Relaxed point defects in Te6Sn2Ca2Li2Mg (R3m)

Each is one defect in a periodic cell, named by the atoms that it adds and removes. Nearby atoms may have rearranged, and its site needn't be the most stable one. Unless it was free, the lattice is the bulk crystal's, which may come from another functional.

One interstitial H atom (Ca14HLi14Mg7Sn14Te42, charge +1), relaxed in r2SCAN:
92
Lattice="-9.1044 -7.8846 0 2.2761 -11.8269 0 -4.5522 -2.6282 22.3793" pbc="T T T"
Te -6.831 -11.832 0.037
Te -2.273 -11.824 0.047
Te -9.105 -7.891 0.047
Te 0.008 -7.889 0.048
Te -4.55 -15.781 0.061
Te -4.546 -7.885 0.063
Te -2.277 -3.939 0.062
Sn -6.835 -14.471 1.801
Sn -2.298 -14.46 1.804
Sn -4.554 -10.506 1.799
Sn -0.011 -10.519 1.795
Sn -6.839 -6.583 1.805
Sn -2.278 -6.567 1.803
Sn -0.023 -2.629 1.795
Te -6.84 -17.084 3.77
Te -4.566 -13.141 3.765
Te -0.014 -13.14 3.764
Te -6.84 -9.197 3.767
Te -2.294 -9.2 3.763
Te -4.571 -5.25 3.763
Te -0.014 -5.259 3.762
Ca -4.562 -15.762 5.511
Ca -6.839 -11.827 5.504
Ca -2.288 -11.826 5.507
Ca -9.115 -7.882 5.506
Ca -4.563 -7.88 5.506
Ca -0.013 -7.884 5.506
Ca -2.286 -3.939 5.506
Te -6.836 -14.458 7.444
Te -2.276 -14.447 7.443
Te -9.112 -10.513 7.442
Te -4.566 -10.511 7.439
Te -0.008 -10.51 7.444
Te -6.834 -6.566 7.441
Te -2.284 -6.568 7.435
Li -6.837 -17.085 8.316
Li -9.112 -13.144 8.319
Li -4.56 -13.14 8.321
Li -0.002 -13.135 8.317
Li -6.839 -9.192 8.312
Li -2.291 -9.194 8.316
Li -4.557 -5.247 8.317
Mg -9.12 -18.39 10.321
Mg -6.827 -14.46 10.329
Mg -2.273 -14.446 10.327
Mg -9.104 -10.526 10.322
Mg -4.56 -10.516 10.323
Mg -6.819 -6.561 10.32
Mg -2.281 -6.57 10.321
Te -2.29 -9.196 11.146
Te -4.552 -5.246 11.148
Te -9.095 -21.018 11.162
Te -6.834 -17.095 11.159
Te -9.109 -13.149 11.15
Te -4.555 -13.141 11.154
Te -6.839 -9.19 11.151
Li -6.801 -16.852 13.994
Li -9.097 -13.15 14.012
Li -4.536 -13.14 14.028
Li -11.569 -9.321 13.995
Li -6.631 -9.316 13.981
Li -2.262 -9.195 14.011
Li -4.529 -5.267 14.012
Te -9.083 -7.892 14.825
Te -9.099 -15.765 15.05
Te -4.513 -15.76 15.053
Te -6.819 -11.851 15.051
Te -11.368 -11.847 15.054
Te -2.278 -11.816 15.053
Te -4.529 -7.887 15.053
H -8.98 -7.942 16.523
Ca -9.202 -18.335 16.836
Ca -11.364 -14.464 16.816
Ca -6.802 -14.471 16.818
Ca -2.249 -14.442 16.821
Ca -4.555 -10.519 16.817
Ca -6.673 -6.493 16.85
Ca -9.089 -10.677 16.851
Te -6.8 -17.136 18.705
Te -11.314 -9.179 18.71
Te -6.854 -9.176 18.702
Te -11.385 -17.079 18.778
Te -9.077 -13.185 18.784
Te -4.53 -13.141 18.768
Te -4.497 -5.238 18.785
Sn -4.544 -15.751 20.55
Sn -9.1 -7.873 20.521
Sn -11.388 -19.701 20.551
Sn -9.116 -15.802 20.571
Sn -11.342 -11.804 20.57
Sn -6.828 -11.829 20.556
Sn -4.573 -7.851 20.567

One interstitial H atom (Ca14HLi14Mg7Sn14Te42, charge -1), relaxed in r2SCAN:
92
Lattice="-9.1044 -7.8846 0 2.2761 -11.8269 0 -4.5522 -2.6282 22.3793" pbc="T T T"
Te -4.523 -15.755 0.02
Te -2.345 -11.861 0.02
Te -6.82 -11.762 0.023
Te -4.502 -7.927 0.024
Te -0.029 -7.874 0.02
Te 0.006 -0.043 0.016
Te -2.273 -3.95 0.083
Sn -6.842 -14.437 1.736
Sn -0.031 -10.54 1.727
Sn -6.81 -6.592 1.738
Sn -2.296 -14.456 1.839
Sn -4.566 -10.522 1.823
Sn -2.285 -6.596 1.84
Sn -0.001 -2.63 1.839
Te -6.854 -17.088 3.349
Te -4.625 -13.216 3.806
Te 0.029 -13.093 3.8
Te -2.208 -9.213 3.805
Te -6.881 -9.12 3.808
Te 0 -5.328 3.802
Te -4.637 -5.247 3.801
Ca -2.329 -11.878 5.511
Ca -6.872 -11.782 5.511
Ca -4.51 -7.892 5.514
Ca -2.294 -3.946 5.493
Ca -6.852 -19.372 5.578
Ca -4.869 -15.954 5.576
Ca 0.277 -8.059 5.578
H -6.847 -17.093 6.221
Te -2.34 -14.521 7.423
Te -4.572 -10.521 7.446
Te -9.149 -10.446 7.424
Te -2.213 -6.586 7.428
Te -6.841 -14.284 7.525
Te -0.18 -10.609 7.529
Te -6.689 -6.659 7.525
Li -6.855 -17.089 8.07
Li -0.08 -13.203 8.332
Li -9.133 -13.066 8.329
Li -4.531 -13.128 8.341
Li -6.844 -9.244 8.337
Li -2.336 -9.179 8.346
Li -4.487 -5.285 8.333
Mg -2.298 -14.486 10.307
Mg -9.13 -10.503 10.307
Mg -4.569 -10.525 10.34
Mg -2.265 -6.576 10.31
Mg -9.14 -18.419 10.358
Mg -6.844 -14.448 10.354
Mg -6.826 -6.582 10.356
Te -6.849 -17.094 11.106
Te -9.123 -13.126 11.171
Te -4.549 -13.149 11.174
Te -6.852 -9.221 11.172
Te -2.308 -9.193 11.178
Te -4.542 -5.271 11.172
Te -2.309 -1.342 11.171
Li -6.82 -17.087 13.987
Li -9.098 -13.141 14.033
Li -4.532 -13.145 14.034
Li -11.372 -9.21 14.032
Li -6.82 -9.208 14.033
Li -2.274 -9.198 14.037
Li -4.531 -5.258 14.033
Te -9.096 -15.774 15.031
Te -4.54 -15.776 15.027
Te -11.367 -11.83 15.047
Te -6.814 -11.836 15.033
Te -2.264 -11.829 15.038
Te -9.096 -7.886 15.03
Te -4.546 -7.888 15.04
Ca -9.094 -18.399 16.782
Ca -11.371 -14.462 16.785
Ca -6.813 -14.466 16.777
Ca -2.261 -14.458 16.785
Ca -9.088 -10.513 16.782
Ca -4.542 -10.522 16.784
Ca -6.82 -6.573 16.781
Te -11.383 -17.096 18.735
Te -6.817 -17.097 18.743
Te -4.52 -13.161 18.738
Te -9.082 -13.148 18.713
Te -11.354 -9.186 18.74
Te -6.796 -9.206 18.741
Te -4.54 -5.255 18.738
Sn -11.374 -19.705 20.508
Sn -4.551 -15.779 20.526
Sn -9.104 -15.745 20.529
Sn -11.366 -11.829 20.523
Sn -6.835 -11.828 20.521
Sn -9.095 -7.87 20.532
Sn -4.559 -7.876 20.527
